Relaxed point defects in Hf3N4 (C2/c)

Each is one defect in a periodic cell, named by the atoms that it adds and removes. Nearby atoms may have rearranged, and its site needn't be the most stable one. Unless it was free, the lattice is the bulk crystal's, which may come from another functional.

One interstitial He atom (HeHf24N32), relaxed in r2SCAN with the lattice free:
57
Lattice="-0.0775 -0.0001 -9.1409 6.3547 6.2949 -4.5123 6.3548 -6.2951 -4.5124" pbc="T T T"
N 8.561 0.902 -14.981
N 8.593 -2.46 -14.788
Hf 10.288 2.147 -14.774
N 6.979 -0.896 -12.718
N 7.204 -3.826 -12.523
Hf 5.508 -2.44 -12.535
Hf 8.708 -2.143 -12.523
Hf 5.5 0.721 -12.542
Hf 11.906 0.715 -12.478
N 7.014 2.471 -12.524
Hf 8.707 3.855 -12.51
Hf 5.511 4.156 -12.541
N 10.431 -0.893 -12.304
N 5.391 0.912 -10.448
N 2.426 -2.46 -10.28
N 5.425 -2.477 -10.26
Hf 3.925 -0.708 -10.267
Hf 3.931 2.449 -10.27
N 5.626 3.834 -10.251
Hf 7.128 -3.854 -10.238
N 8.831 -2.477 -10.215
He 7.128 -0.754 -10.238
Hf 10.33 -0.708 -10.209
Hf 7.128 2.157 -10.239
N 8.63 3.834 -10.225
N 5.656 -5.398 -10.062
N 2.456 0.901 -10.093
N 8.865 0.912 -10.028
N 3.826 -0.893 -8.172
N 10.221 -0.893 -8.112
N 7.021 5.402 -8.141
N 4.045 -3.825 -7.981
N 7.052 -3.826 -7.952
Hf 5.548 -2.143 -7.954
Hf 2.35 0.716 -7.998
N 3.856 2.47 -7.982
N 7.242 2.471 -7.952
Hf 5.549 3.855 -7.966
Hf 8.748 -2.44 -7.941
Hf 8.756 0.722 -7.934
N 0.88 -0.893 -7.823
N 7.278 -0.896 -7.759
N 5.445 -5.394 -5.87
N 2.246 0.897 -5.902
Hf 7.167 -4.147 -5.668
Hf 3.971 -3.846 -5.694
N 5.663 -2.461 -5.687
Hf 0.773 -0.712 -5.726
Hf 7.166 -0.705 -5.668
Hf 3.968 2.148 -5.703
Hf 7.167 2.447 -5.668
N 5.476 3.835 -5.683
N 5.695 0.902 -5.495
N 3.893 -3.824 -3.411
Hf 2.39 -2.139 -3.424
N 4.085 2.471 -3.411
N 4.112 -0.893 -3.224
